Relaxed point defects in InO3Ge3N3 (P-31m)

Each is one defect in a periodic cell, named by the atoms that it adds and removes. Nearby atoms may have rearranged, and its site needn't be the most stable one. Unless it was free, the lattice is the bulk crystal's, which may come from another functional.

O in place of one In atom (Ge24In7N24O25, charge -2, atomic moments summing to 0.9 μB), loosely relaxed in r2SCAN+rVV10:
80
Lattice="0 0 9.7366 10.7099 0 0 5.3549 9.275 0" pbc="T T T"
O 1.788 0.1 1.179
O 7.345 0.117 1.178
O 4.312 1.557 1.157
O 7.141 3 1.191
O 4.637 4.617 1.191
O 12.415 6.239 1.189
O 7.118 6.37 1.203
O 9.862 7.567 1.169
O 15.077 7.683 1.185
O 10.564 2.562 1.325
O 2.08 3.341 1.268
O 9.547 4.633 1.305
O 9.759 1.487 1.624
Ge 7.14 0.011 2.944
Ge 4.43 1.546 2.928
Ge 9.817 7.708 2.942
Ge 1.77 0.008 2.959
Ge 7.144 3.078 2.971
Ge 12.486 3.104 2.968
Ge 4.463 4.602 2.965
Ge 9.792 4.622 3.038
Ge 7.154 6.196 2.976
Ge 12.481 6.17 2.965
Ge 15.156 7.716 2.965
N 6.223 1.531 3.497
N 6.27 4.641 3.509
N 3.565 6.15 3.497
N 6.224 7.742 3.522
N 11.603 7.745 3.497
N 8.926 9.254 3.483
N 0.955 1.54 3.642
N 3.591 3.084 3.608
N 11.589 4.644 3.555
N 8.913 6.203 3.603
Ge 9.804 1.512 3.697
N 8.871 3.119 3.69
N 14.23 9.18 3.664
N 9.801 1.523 5.93
N 1.793 3.085 6.104
N 7.108 3.088 6.127
N 9.835 4.663 6.124
N 12.504 6.184 6.132
N 7.152 9.239 6.094
N 4.487 1.531 6.164
N 4.452 4.653 6.161
N 7.141 6.158 6.177
N 4.486 7.728 6.176
N 9.811 7.749 6.19
N 12.471 9.256 6.192
Ge 8.914 3.122 6.65
Ge 3.562 0.015 6.742
Ge 0.906 1.527 6.652
Ge 3.568 3.086 6.673
Ge 6.239 4.624 6.734
Ge 11.621 4.62 6.745
Ge 8.932 6.181 6.729
Ge 14.269 6.187 6.732
Ge 6.271 7.725 6.734
Ge 14.271 9.257 6.694
Ge 6.255 1.54 6.757
Ge 11.59 7.701 6.753
O 11.403 1.448 8.37
O 9.021 3.117 8.378
O 8.87 0.035 8.472
O 3.421 0.164 8.508
O 6.393 1.585 8.528
O 3.595 3.028 8.453
O 11.728 4.519 8.472
O 6.138 4.593 8.512
O 8.965 6.248 8.507
O 14.332 6.31 8.508
O 11.552 7.554 8.523
O 6.352 7.655 8.509
In 8.319 1.723 9.683
In 2.271 1.821 9.651
In 5.323 2.972 9.721
In 10.68 5.751 9.723
In 5.382 6.198 9.721
In 8.146 7.848 9.725
In 13.276 7.762 9.701

O in place of one In atom (Ge24In7N24O25, charge -4, atomic moments summing to 0.8 μB), relaxed in r2SCAN+rVV10:
80
Lattice="0 0 9.7366 10.7099 0 0 5.3549 9.275 0" pbc="T T T"
O 1.842 0.116 1.181
O 7.271 0.147 1.21
O 4.269 1.585 1.212
O 7.211 2.982 1.182
O 4.635 4.558 1.184
O 12.368 6.173 1.182
O 7.123 6.372 1.184
O 9.882 7.541 1.21
O 15.019 7.622 1.183
O 9.941 1.309 1.548
O 1.932 3.317 1.54
O 9.543 4.649 1.545
Ge 1.781 0.027 2.958
Ge 7.149 0.005 2.96
Ge 4.456 1.549 2.961
Ge 7.169 3.083 2.958
Ge 4.479 4.605 2.955
Ge 7.163 6.213 2.955
Ge 12.475 6.164 2.959
Ge 9.82 7.72 2.96
Ge 15.137 7.732 2.954
Ge 9.814 1.498 3.267
Ge 1.829 3.11 3.259
Ge 9.781 4.666 3.263
N 6.243 1.542 3.516
N 6.287 4.656 3.485
N 3.569 6.142 3.484
N 11.606 7.737 3.516
N 6.215 7.751 3.485
N 8.934 9.27 3.514
N 3.674 3.096 3.695
N 11.61 4.688 3.747
N 8.873 6.271 3.696
N 14.234 9.182 3.695
N 0.94 1.514 3.75
N 8.879 3.071 3.753
N 9.772 1.513 5.973
N 1.833 3.069 5.981
N 7.031 3.095 6.028
N 9.814 4.692 5.978
N 12.549 6.273 6.03
N 7.191 9.179 6.028
N 4.469 1.542 6.218
N 4.423 4.655 6.248
N 7.143 6.14 6.248
N 9.816 7.736 6.219
N 4.497 7.753 6.248
N 12.489 9.271 6.219
Ge 0.898 1.495 6.455
Ge 8.88 3.11 6.451
Ge 11.642 4.665 6.463
Ge 3.563 0.005 6.772
Ge 8.933 0.029 6.775
Ge 6.256 1.55 6.772
Ge 3.541 3.083 6.776
Ge 6.232 4.602 6.777
Ge 8.948 6.161 6.775
Ge 14.258 6.214 6.777
Ge 6.285 7.732 6.777
Ge 11.602 7.72 6.772
O 0.764 1.287 8.173
O 8.769 3.323 8.17
O 11.889 4.659 8.18
O 3.435 0.147 8.522
O 6.441 1.588 8.522
O 6.075 4.555 8.549
O 14.3 6.375 8.548
O 11.545 7.539 8.522
O 6.408 7.616 8.547
O 8.867 0.123 8.552
O 3.493 2.98 8.552
O 9.062 6.172 8.552
In 1.943 1.957 9.726
In 8.756 1.973 9.73
In 5.351 2.864 9.734
O 10.708 3.092 9.721
In 10.717 5.343 9.733
In 5.356 6.183 9.734
In 8.232 7.84 9.734
In 13.193 7.845 9.734

N in place of one Ge atom (Ge23In8N25O24, charge +1), loosely relaxed in r2SCAN+rVV10:
80
Lattice="0 0 9.7366 10.7099 0 0 5.3549 9.275 0" pbc="T T T"
O 7.207 0 1.201
O 4.38 1.564 1.215
O 9.827 1.579 1.187
O 7.114 3.016 1.235
O 12.434 2.996 1.234
O 4.524 4.6 1.221
O 9.88 4.672 1.22
O 7.078 6.279 1.237
O 12.47 6.258 1.237
O 4.472 7.693 1.189
O 9.735 7.708 1.215
O 1.793 0 1.57
N 1.789 0.006 2.88
Ge 4.38 1.534 2.997
Ge 9.875 1.467 2.958
Ge 1.829 3.015 3.009
Ge 7.149 3.089 3.019
Ge 9.84 4.613 3.004
Ge 4.485 4.66 3.005
Ge 12.503 6.185 3.02
Ge 7.181 6.259 3.012
Ge 9.733 7.739 2.996
Ge 4.519 7.803 2.961
Ge 12.464 9.273 2.981
N 3.266 0 3.521
N 1.06 1.25 3.502
N 6.185 1.526 3.542
N 8.978 3.04 3.536
N 3.621 6.23 3.538
N 11.538 7.747 3.543
N 6.409 8.017 3.513
N 14.266 9.273 3.541
N 3.589 3.114 3.571
N 11.639 4.578 3.553
N 6.285 4.692 3.553
N 8.943 6.159 3.571
N 7.139 3.093 6.149
N 12.494 6.18 6.149
N 4.454 1.521 6.19
N 9.835 1.543 6.164
N 12.486 3.081 6.184
N 4.457 4.632 6.164
N 9.812 4.64 6.162
N 7.131 6.19 6.186
N 4.48 7.729 6.166
N 9.809 7.751 6.191
N 12.494 9.274 6.153
N 7.137 9.274 6.275
Ge 6.25 1.539 6.715
Ge 3.569 3.09 6.72
Ge 8.925 3.091 6.708
Ge 6.248 4.631 6.725
Ge 11.603 4.64 6.722
Ge 3.569 6.18 6.71
Ge 8.924 6.181 6.719
Ge 11.605 7.733 6.717
Ge 14.286 9.274 6.705
Ge 0.889 1.538 6.771
Ge 6.244 7.734 6.77
Ge 8.92 9.273 6.792
O 8.878 -0.001 8.491
O 6.287 1.585 8.502
O 3.612 3.038 8.507
O 8.948 3.042 8.495
O 6.193 4.618 8.512
O 11.549 4.653 8.509
O 8.97 6.23 8.507
O 14.302 6.231 8.497
O 11.643 7.688 8.503
O 11.615 1.593 8.565
O 6.261 7.677 8.565
O 8.841 9.273 8.598
In 8.049 1.539 9.717
In 2.663 1.585 9.727
In 5.369 3.057 9.734
In 10.685 3.134 9.725
In 5.331 6.139 9.727
In 10.728 6.215 9.734
In 8.021 7.682 9.726
In 13.406 7.735 9.719

N in place of one Ge atom (Ge23In8N25O24, charge +3), loosely relaxed in r2SCAN+rVV10:
80
Lattice="0 0 9.7366 10.7099 0 0 5.3549 9.275 0" pbc="T T T"
O 4.298 1.491 1.172
O 9.763 1.586 1.204
O 7.078 3.002 1.225
O 12.417 2.981 1.194
O 4.553 4.602 1.207
O 9.889 4.665 1.222
O 12.539 6.273 1.237
O 4.554 7.74 1.191
O 9.769 7.672 1.217
O 12.562 9.252 1.195
O 7.076 6.443 1.296
O 1.409 0.695 2.592
Ge 4.368 1.563 2.927
Ge 15.177 7.819 2.936
Ge 9.733 1.568 2.979
Ge 7.092 3.064 3.004
Ge 12.506 3.163 2.966
Ge 9.857 4.574 3.001
Ge 4.481 4.663 2.985
Ge 7.262 6.083 3.019
Ge 12.543 6.215 3.019
Ge 9.853 7.573 2.982
Ge 12.455 9.267 2.964
N 7.374 8.874 3.246
N 8.653 9.052 3.385
N 6.139 1.497 3.517
N 11.542 1.628 3.534
N 3.559 3.108 3.539
N 3.651 6.238 3.541
N 6.583 7.892 3.455
N 8.907 0.012 3.561
N 8.876 3.093 3.564
N 6.26 4.649 3.559
N 11.643 4.67 3.553
N 8.985 6.088 3.615
N 11.585 7.736 3.571
N 4.46 1.507 6.135
N 9.834 1.538 6.136
N 7.14 3.084 6.137
N 4.484 4.64 6.124
N 9.84 4.615 6.143
N 12.506 9.264 6.145
N 1.793 3.073 6.153
N 7.154 6.188 6.181
N 12.513 6.17 6.159
N 4.509 7.728 6.15
N 9.824 7.741 6.179
N 7.154 9.26 6.202
Ge 3.59 3.092 6.64
Ge 0.892 1.533 6.713
Ge 6.255 1.529 6.694
Ge 8.928 3.082 6.691
Ge 6.264 4.626 6.718
Ge 11.625 4.621 6.718
Ge 3.592 6.175 6.7
Ge 8.956 6.155 6.683
Ge 11.624 7.724 6.718
Ge 14.299 9.27 6.691
Ge 6.264 7.728 6.778
Ge 8.935 9.269 6.764
O 3.655 3.086 8.437
O 8.905 0.003 8.48
O 6.251 1.558 8.486
O 11.591 1.559 8.519
O 8.916 3.033 8.48
O 6.23 4.634 8.51
O 11.594 4.58 8.508
O 3.638 6.243 8.491
O 9.055 6.156 8.481
O 11.656 7.678 8.508
O 3.493 0.017 8.575
O 6.321 7.691 8.575
In 2.659 1.679 9.586
In 8.139 7.615 9.613
In 8.016 1.523 9.683
In 5.375 3.06 9.69
In 10.637 3.093 9.7
In 5.366 6.146 9.714
In 10.828 6.15 9.712
In 13.443 7.746 9.689

N in place of one Ge atom (Ge23In8N25O24, charge -1), loosely relaxed in r2SCAN+rVV10:
80
Lattice="0 0 9.7366 10.7099 0 0 5.3549 9.275 0" pbc="T T T"
In 8.042 1.514 0.014
In 10.72 3.101 0.005
In 10.664 6.211 0.019
In 13.416 7.686 0.074
O 9.844 1.555 1.184
O 4.504 1.685 1.178
O 7.177 3.019 1.224
O 12.508 3.148 1.169
O 9.859 4.636 1.224
O 4.587 4.726 1.19
O 12.4 6.244 1.246
O 9.698 7.728 1.173
O 12.585 9.255 1.246
O 1.934 0.239 1.343
O 4.473 7.686 1.348
O 7.039 6.454 1.39
N 1.94 0.207 2.797
Ge 9.959 1.414 2.949
Ge 9.676 7.774 2.948
Ge 4.463 1.578 2.956
Ge 7.198 3.021 3.013
Ge 1.839 3.081 2.953
Ge 9.808 4.603 3.011
Ge 4.491 4.661 2.975
Ge 12.42 6.166 3.033
Ge 12.496 9.243 3.03
Ge 7.108 6.181 3.158
Ge 4.466 7.665 3.152
N 3.336 0.125 3.378
N 1.166 1.353 3.372
N 9.016 2.992 3.536
N 3.604 3.128 3.521
N 6.289 4.542 3.537
N 11.492 7.749 3.537
N 6.24 1.501 3.553
N 11.591 4.582 3.564
N 14.188 6.124 3.564
N 8.932 6.168 3.568
N 14.301 9.258 3.593
N 6.043 7.378 4.049
Ge 6.227 7.661 5.952
N 1.793 0.003 6.118
N 7.215 6.08 6.122
N 4.466 1.514 6.167
N 9.837 1.507 6.207
N 1.784 3.069 6.184
N 7.149 3.066 6.194
N 4.473 4.646 6.179
N 9.814 4.621 6.208
N 12.49 6.16 6.211
N 9.816 7.725 6.207
N 15.083 7.722 6.178
N 12.491 9.26 6.218
Ge 3.584 3.084 6.685
Ge 8.935 3.066 6.737
Ge 6.267 4.626 6.735
Ge 8.896 9.257 6.738
Ge 0.909 1.493 6.758
Ge 6.242 1.526 6.752
Ge 11.603 4.613 6.75
Ge 3.567 6.17 6.774
Ge 8.927 6.171 6.782
Ge 11.602 7.716 6.77
Ge 14.286 9.254 6.786
O 6.329 7.637 8.361
O 3.518 0.057 8.521
O 0.966 1.605 8.535
O 6.284 1.612 8.532
O 8.97 3.006 8.522
O 3.668 3.099 8.469
O 11.538 4.647 8.533
O 6.245 4.67 8.515
O 3.591 6.219 8.557
O 8.941 6.246 8.555
O 11.65 7.672 8.551
O 14.214 9.24 8.566
In 2.759 1.663 9.703
In 5.429 3.181 9.732
In 5.423 6.309 9.687
In 7.919 7.822 9.695

N in place of one Ge atom (Ge23In8N25O24, charge -3), loosely relaxed in r2SCAN+rVV10:
80
Lattice="0 0 9.7366 10.7099 0 0 5.3549 9.275 0" pbc="T T T"
In 5.339 3.217 0.023
In 8.015 1.588 0.123
In 13.391 7.74 0.138
O 4.439 1.682 1.129
O 9.835 7.561 1.089
O 7.079 3.083 1.239
O 9.895 4.51 1.175
O 4.5 4.772 1.188
O 12.474 6.199 1.232
O 7.483 9.161 1.195
O 7.159 0.019 1.271
O 9.806 1.568 1.343
O 1.691 2.836 1.334
O 7.063 6.323 1.257
O 4.464 7.712 1.393
N 7.621 8.855 2.622
Ge 4.377 1.567 2.909
Ge 9.866 7.718 2.865
Ge 7.068 3.161 3.038
Ge 9.757 4.624 2.964
Ge 4.47 4.705 2.989
Ge 12.466 6.167 3.028
Ge 7.141 6.511 3.049
Ge 7.117 0.039 3.067
Ge 12.426 3.044 3.138
Ge 9.848 1.571 3.161
Ge 15.155 7.741 3.215
N 8.859 9.215 3.2
N 6.163 1.564 3.534
N 3.556 3.14 3.507
N 6.252 4.726 3.51
N 11.543 4.665 3.524
N 8.949 6.21 3.502
N 8.882 0.04 3.635
N 8.835 3.122 3.566
N 14.196 6.162 3.6
N 11.616 7.739 3.554
N 11.437 1.79 4.035
N 5.967 7.422 4.139
N 7.198 9.265 6.044
N 1.883 3.194 6.076
N 7.242 6.078 6.095
Ge 6.239 7.672 6.113
N 9.743 1.521 6.219
N 4.479 1.552 6.183
Ge 11.619 1.582 6.169
N 7.139 3.092 6.234
N 9.856 4.587 6.19
N 4.486 4.678 6.24
N 12.491 6.183 6.241
N 9.848 7.735 6.169
N 15.071 7.763 6.242
N 7.146 0.011 6.305
Ge 3.597 3.112 6.736
Ge 11.636 4.613 6.749
Ge 8.972 6.159 6.673
Ge 8.908 9.273 6.69
Ge 6.241 1.553 6.8
Ge 8.927 3.08 6.775
Ge 6.284 4.662 6.762
Ge 14.273 6.2 6.798
Ge 11.606 7.734 6.793
Ge 8.942 0.011 6.894
O 1.036 1.655 8.236
O 6.362 7.582 8.23
O 3.615 3.068 8.513
O 11.606 4.543 8.53
O 6.224 4.701 8.542
O 9.041 6.145 8.454
O 8.966 9.26 8.462
O 6.285 1.661 8.575
O 8.962 3.011 8.561
O 14.287 6.27 8.585
O 11.669 7.632 8.568
O 8.881 0.022 8.675
In 8.05 7.653 9.575
In 2.676 1.5 9.658
In 10.776 2.91 9.694
In 10.753 6.05 9.727
In 5.396 6.356 9.7

N in place of one Ge atom (Ge23In8N25O24, charge +2, atomic moments summing to 0.7 μB), loosely relaxed in r2SCAN+rVV10:
80
Lattice="0 0 9.7366 10.7099 0 0 5.3549 9.275 0" pbc="T T T"
O 4.29 1.5 1.194
O 9.765 1.601 1.189
O 7.073 3.01 1.221
O 12.424 3 1.177
O 4.533 4.602 1.214
O 9.893 4.67 1.207
O 12.547 6.274 1.235
O 4.562 7.734 1.207
O 9.769 7.675 1.208
O 12.566 9.266 1.195
O 7.102 6.372 1.263
O 1.429 0.624 2.464
Ge 4.33 1.511 2.97
Ge 9.756 1.57 2.967
Ge 7.085 3.074 3.004
Ge 12.501 3.149 2.954
Ge 9.841 4.606 2.989
Ge 4.474 4.658 2.997
Ge 7.219 6.15 3.028
Ge 12.548 6.225 3.02
Ge 9.823 7.64 2.989
Ge 4.546 7.826 2.973
N 7.373 8.855 3.044
Ge 12.468 9.274 2.971
N 8.921 0.017 3.545
N 6.136 1.502 3.51
N 11.57 1.591 3.511
N 3.553 3.103 3.537
N 8.881 3.1 3.544
N 11.638 4.67 3.534
N 3.657 6.247 3.539
N 8.673 9.097 3.498
N 6.258 4.66 3.551
N 8.968 6.12 3.59
N 11.583 7.744 3.555
N 6.52 7.889 3.551
N 4.463 1.506 6.146
N 9.838 1.534 6.132
N 7.14 3.081 6.141
N 4.481 4.635 6.141
N 9.84 4.614 6.134
N 12.507 9.263 6.15
N 1.791 3.07 6.153
N 7.155 6.175 6.193
N 12.516 6.169 6.162
N 4.503 7.722 6.162
N 9.833 7.736 6.19
N 7.151 9.258 6.213
Ge 0.895 1.529 6.716
Ge 6.256 1.527 6.701
Ge 3.586 3.085 6.652
Ge 8.931 3.079 6.681
Ge 6.263 4.619 6.732
Ge 11.624 4.621 6.711
Ge 3.592 6.171 6.715
Ge 8.958 6.153 6.683
Ge 11.628 7.722 6.728
Ge 14.3 9.268 6.694
Ge 6.265 7.723 6.765
Ge 8.932 9.262 6.754
O 3.637 3.065 8.447
O 8.903 0.014 8.481
O 6.247 1.566 8.491
O 11.594 1.564 8.521
O 8.925 3.033 8.468
O 6.213 4.616 8.52
O 11.588 4.598 8.499
O 3.639 6.243 8.504
O 9.064 6.156 8.476
O 11.682 7.684 8.514
O 3.486 -0.001 8.57
O 6.32 7.675 8.565
In 2.656 1.645 9.611
In 8.13 7.598 9.628
In 8.012 1.539 9.688
In 5.349 3.051 9.718
In 10.646 3.106 9.695
In 5.37 6.142 9.735
In 10.831 6.17 9.724
In 13.467 7.757 9.717

N in place of one Ge atom (Ge23In8N25O24, charge -2, atomic moments summing to 0.7 μB), loosely relaxed in r2SCAN+rVV10:
80
Lattice="0 0 9.7366 10.7099 0 0 5.3549 9.275 0" pbc="T T T"
In 10.71 6.089 0.005
In 8.026 1.546 0.111
In 13.383 7.71 0.115
O 4.443 1.689 1.092
O 9.791 7.61 1.134
O 7.105 3.062 1.239
O 9.872 4.534 1.189
O 4.525 4.749 1.176
O 12.44 6.201 1.242
O 9.813 1.565 1.338
O 1.685 2.884 1.321
O 7.039 6.397 1.298
O 12.511 9.267 1.269
O 2.114 0.05 1.375
O 4.456 7.704 1.36
N 7.806 8.78 2.54
Ge 4.418 1.594 2.864
Ge 9.842 7.679 2.917
Ge 7.094 3.116 3.034
Ge 9.766 4.604 2.977
Ge 4.445 4.684 2.968
Ge 12.457 6.157 3.033
Ge 7.121 0.013 3.061
Ge 9.852 1.546 3.15
Ge 12.426 3.033 3.125
Ge 7.091 6.327 3.101
Ge 4.461 7.725 3.175
N 8.895 9.261 3.243
N 6.173 1.546 3.528
N 3.557 3.119 3.5
N 11.547 4.647 3.542
N 6.228 4.656 3.518
N 8.922 6.177 3.522
N 8.889 0.012 3.625
N 8.854 3.101 3.582
N 14.2 6.155 3.582
N 11.589 7.729 3.564
N 11.481 1.71 3.981
N 6.027 7.473 4.067
Ge 11.618 1.582 6.119
N 1.868 3.196 6.075
N 7.234 6.086 6.083
Ge 6.245 7.68 6.089
N 7.203 9.268 6.062
N 4.473 1.537 6.195
N 9.751 1.526 6.209
N 7.136 3.088 6.221
N 9.842 4.603 6.223
N 4.489 4.681 6.197
N 12.488 6.183 6.235
N 9.833 7.74 6.207
N 15.088 7.756 6.223
N 7.152 0.004 6.289
Ge 3.547 0 6.743
Ge 3.601 3.118 6.699
Ge 6.278 4.658 6.741
Ge 8.952 6.167 6.723
Ge 6.246 1.545 6.789
Ge 8.922 3.08 6.777
Ge 11.628 4.621 6.767
Ge 14.276 6.196 6.779
Ge 11.607 7.734 6.795
Ge 8.952 0.005 6.875
O 1.031 1.683 8.272
O 6.366 7.609 8.267
O 3.571 0.019 8.524
O 3.656 3.13 8.478
O 11.587 4.578 8.547
O 6.246 4.713 8.522
O 8.989 6.187 8.502
O 6.293 1.638 8.566
O 8.937 3.003 8.562
O 14.288 6.254 8.566
O 11.648 7.641 8.574
O 14.239 9.27 8.655
In 2.681 1.624 9.618
In 8.004 7.717 9.623
In 10.745 2.944 9.694
In 5.391 3.216 9.725
In 5.394 6.342 9.68

N in place of one In atom (Ge24In7N25O24, charge +2), loosely relaxed in r2SCAN+rVV10:
80
Lattice="0 0 9.7366 10.7099 0 0 5.3549 9.275 0" pbc="T T T"
O 10.17 1.946 1.128
N 10.701 3.082 1.078
O 11.948 3.19 1.13
O 9.981 4.101 1.051
O 1.794 0.054 1.178
O 7.379 0.154 1.154
O 4.212 1.691 1.155
O 7.175 3.065 1.18
O 4.536 4.607 1.18
O 12.441 6.174 1.179
O 7.127 6.271 1.18
O 9.817 7.443 1.153
O 15.097 7.691 1.179
Ge 7.15 0.046 2.918
Ge 4.417 1.544 2.919
Ge 9.842 7.702 2.917
Ge 1.769 0.015 2.954
Ge 7.149 3.103 2.957
Ge 4.456 4.646 2.956
Ge 7.135 6.185 2.956
Ge 12.491 6.174 2.956
Ge 15.173 7.737 2.955
N 6.212 1.557 3.454
N 6.258 4.643 3.514
N 14.271 6.179 3.511
N 6.239 7.747 3.511
N 11.621 7.76 3.452
N 8.934 9.248 3.45
N 0.907 1.548 3.639
N 3.581 3.104 3.55
N 8.915 3.086 3.629
N 11.591 4.656 3.628
N 8.91 6.198 3.551
N 14.275 9.266 3.551
Ge 9.803 1.507 4.008
Ge 1.826 3.11 4.008
Ge 9.78 4.678 4.013
N 9.799 1.537 5.995
N 1.797 3.097 5.995
N 9.802 4.661 5.995
N 7.104 3.099 6.096
N 4.435 4.655 6.141
N 7.134 6.169 6.14
N 12.5 6.212 6.095
N 15.182 7.749 6.141
N 7.144 9.261 6.103
N 7.119 0 6.168
N 4.466 1.545 6.17
N 9.809 7.749 6.168
Ge 3.562 0.013 6.737
Ge 0.903 1.496 6.721
Ge 6.246 1.55 6.736
Ge 3.619 3.102 6.739
Ge 8.855 3.111 6.713
Ge 6.227 4.637 6.708
Ge 11.639 4.689 6.716
Ge 8.887 6.236 6.736
Ge 14.272 6.205 6.708
Ge 6.252 7.728 6.708
Ge 11.59 7.731 6.732
Ge 14.246 9.233 6.735
O 11.464 1.618 8.415
O 9.039 3.184 8.405
O 11.625 4.497 8.409
O 3.447 0.078 8.51
O 8.912 0.076 8.493
O 6.369 1.617 8.508
O 3.512 3.057 8.497
O 6.128 4.61 8.483
O 8.987 6.16 8.494
O 14.301 6.309 8.483
O 11.595 7.595 8.506
O 6.331 7.65 8.482
In 2.405 1.649 9.662
In 8.253 1.741 9.661
In 5.347 3.026 9.711
In 10.762 5.904 9.655
In 5.348 6.19 9.709
In 8.093 7.761 9.71
In 13.323 7.78 9.71

N in place of one In atom (Ge24In7N25O24, charge -2), loosely relaxed in r2SCAN+rVV10:
80
Lattice="0 0 9.7366 10.7099 0 0 5.3549 9.275 0" pbc="T T T"
In 13.306 7.836 0.005
O 1.866 0.062 1.196
O 7.128 0.109 1.151
O 9.782 0.89 1.205
O 4.194 1.685 1.172
O 7.245 3.032 1.166
O 4.584 4.543 1.19
O 12.447 6.196 1.216
O 7.143 6.278 1.17
O 4.341 7.514 1.214
O 9.813 7.466 1.171
N 10.63 3.224 1.399
O 12.148 3.266 1.445
O 10.132 4.517 1.622
Ge 9.915 1.689 2.755
Ge 7.192 0.039 2.924
Ge 4.45 1.555 2.934
Ge 9.855 7.723 2.933
Ge 1.794 0.015 2.978
Ge 7.158 3.108 2.952
Ge 4.474 4.663 2.965
Ge 7.137 6.212 2.95
Ge 12.505 6.198 2.997
Ge 15.136 7.801 2.975
Ge 12.502 3.117 3.292
N 6.225 1.565 3.461
N 6.271 4.662 3.501
N 3.582 6.187 3.545
N 6.232 7.755 3.49
N 11.618 7.765 3.505
N 8.959 9.265 3.482
N 8.935 0.056 3.601
N 0.909 1.523 3.593
N 3.615 3.114 3.568
N 8.886 3.057 3.625
Ge 9.815 4.663 3.585
N 8.886 6.259 3.604
N 11.681 4.702 3.809
N 9.797 4.674 5.948
N 9.796 1.556 6.116
N 1.793 3.067 6.097
N 7.093 3.104 6.086
N 12.499 6.226 6.141
N 4.476 7.729 6.147
N 12.444 9.265 6.148
N 4.463 1.555 6.214
N 4.424 4.648 6.193
N 7.122 6.167 6.181
N 9.797 7.764 6.21
N 7.126 9.272 6.15
Ge 8.905 0.007 6.627
Ge 8.896 3.108 6.639
Ge 11.616 4.645 6.643
Ge 11.562 1.542 6.741
Ge 6.258 1.551 6.733
Ge 6.225 4.622 6.728
Ge 8.91 6.196 6.713
Ge 14.261 6.208 6.74
Ge 6.244 7.738 6.733
Ge 3.542 0.028 6.773
Ge 3.55 3.097 6.763
Ge 11.584 7.732 6.777
O 8.838 0.002 8.411
O 8.931 3.341 8.362
O 11.608 4.537 8.377
O 3.43 0.146 8.542
O 11.429 1.546 8.473
O 6.462 1.593 8.5
O 3.57 3.049 8.545
O 6.125 4.578 8.505
O 8.986 6.216 8.491
O 14.292 6.308 8.515
O 6.322 7.628 8.511
O 11.566 7.578 8.546
In 8.519 1.766 9.606
In 2.294 1.796 9.73
In 5.421 2.926 9.723
In 10.731 5.825 9.7
In 5.344 6.141 9.714
In 8.11 7.807 9.704

N in place of one In atom (Ge24In7N25O24, charge -4), loosely relaxed in r2SCAN+rVV10:
80
Lattice="0 0 9.7366 10.7099 0 0 5.3549 9.275 0" pbc="T T T"
In 5.676 2.874 0.043
In 10.625 5.691 0.082
O 2.062 0.129 1.145
O 14.889 7.402 1.061
O 7.308 0.144 1.233
O 4.421 1.611 1.194
O 2.072 3.428 1.239
O 4.709 4.514 1.18
O 7.067 6.331 1.15
O 12.311 6.265 1.196
O 9.774 7.438 1.173
O 7.308 3.043 1.313
N 10.145 2.919 1.468
O 10.259 0.419 1.643
O 9.692 4.311 1.568
Ge 15.149 8.073 2.693
Ge 1.742 0.122 2.901
Ge 9.853 1.696 2.936
Ge 12.483 3.192 2.941
Ge 4.433 4.727 2.935
Ge 7.077 6.272 2.938
Ge 9.801 7.78 2.933
Ge 7.135 0.109 2.994
Ge 4.431 1.634 2.98
Ge 12.492 6.264 2.978
Ge 7.142 3.167 3.059
Ge 9.759 4.674 3.446
N 14.287 6.315 3.439
N 6.191 7.848 3.402
N 3.558 0.046 3.488
N 11.564 7.813 3.51
N 6.193 1.618 3.568
N 0.959 1.654 3.611
N 3.576 3.187 3.596
N 6.223 4.742 3.557
N 11.614 4.726 3.618
N 8.851 6.287 3.569
N 8.849 0.119 3.712
N 8.836 3.129 3.903
N 9.802 4.691 6.035
N 4.429 1.538 6.124
N 9.808 1.531 6.141
N 7.042 3.085 6.098
N 12.449 6.186 6.122
N 15.158 7.728 6.148
N 1.731 0.001 6.171
N 12.477 3.072 6.225
N 4.415 4.654 6.154
N 7.116 6.174 6.18
N 9.76 7.744 6.197
N 12.438 9.241 6.177
Ge 8.89 0.001 6.644
Ge 8.868 3.099 6.566
Ge 3.523 0.028 6.72
Ge 6.208 1.529 6.744
Ge 3.562 3.09 6.724
Ge 6.206 4.62 6.702
Ge 11.58 4.632 6.736
Ge 8.896 6.177 6.75
Ge 14.228 6.196 6.681
Ge 6.213 7.728 6.723
Ge 11.553 1.543 6.785
Ge 11.548 7.71 6.751
O 8.874 3.19 8.313
O 8.905 0.01 8.452
O 3.421 0.126 8.489
O 6.337 1.437 8.473
O 3.738 3.039 8.489
O 11.565 4.507 8.467
O 6.171 4.577 8.479
O 8.943 6.183 8.53
O 14.212 6.291 8.451
O 11.475 7.53 8.511
O 6.282 7.628 8.501
O 11.46 1.51 8.56
In 9.438 1.689 9.64
In 2.513 1.863 9.732
In 5.277 6.089 9.651
In 8.085 7.806 9.688
In 13.158 7.866 9.687
